Relaxed crystal structures

Pt6B (C2/c), relaxed in r2SCAN:
{"group": "C2/c", "cell": {"a": 5.006, "b": 8.58, "c": 9.505, "beta": 99.73}, "sites": [["Pt", "8f", 0.1144, 0.0809, 0.1223], ["Pt", "8f", 0.1307, 0.4086, 0.1206], ["Pt", "8f", 0.1304, 0.2468, 0.6217], ["B", "4e", 0, 0.5795, 0.25]]}

Pt3Ag2 (R-3m), relaxed in r2SCAN:
{"group": "R-3m", "cell": {"a": 2.774, "c": 35.715}, "sites": [["Pt", "3a", 0, 0, 0], ["Pt", "6c", 0, 0, 0.1998], ["Ag", "6c", 0, 0, 0.4003]]}

NiPt3Ga (Cmcm), relaxed in r2SCAN:
{"group": "Cmcm", "cell": {"a": 3.94, "b": 18.173, "c": 3.932}, "sites": [["Ni", "4c", 0, 0.1521, 0.25], ["Pt", "4c", 0, 0.558, 0.25], ["Pt", "4c", 0, 0.7494, 0.25], ["Pt", "4c", 0, 0.9438, 0.25], ["Ga", "4c", 0, 0.3491, 0.25]]}

NdPt4Hg (F-43m), relaxed in r2SCAN:
{"group": "F-43m", "cell": {"a": 7.641}, "sites": [["Nd", "4a", 0, 0, 0], ["Pt", "16e", 0.6244, 0.6244, 0.6244], ["Hg", "4c", 0.25, 0.25, 0.25]]}
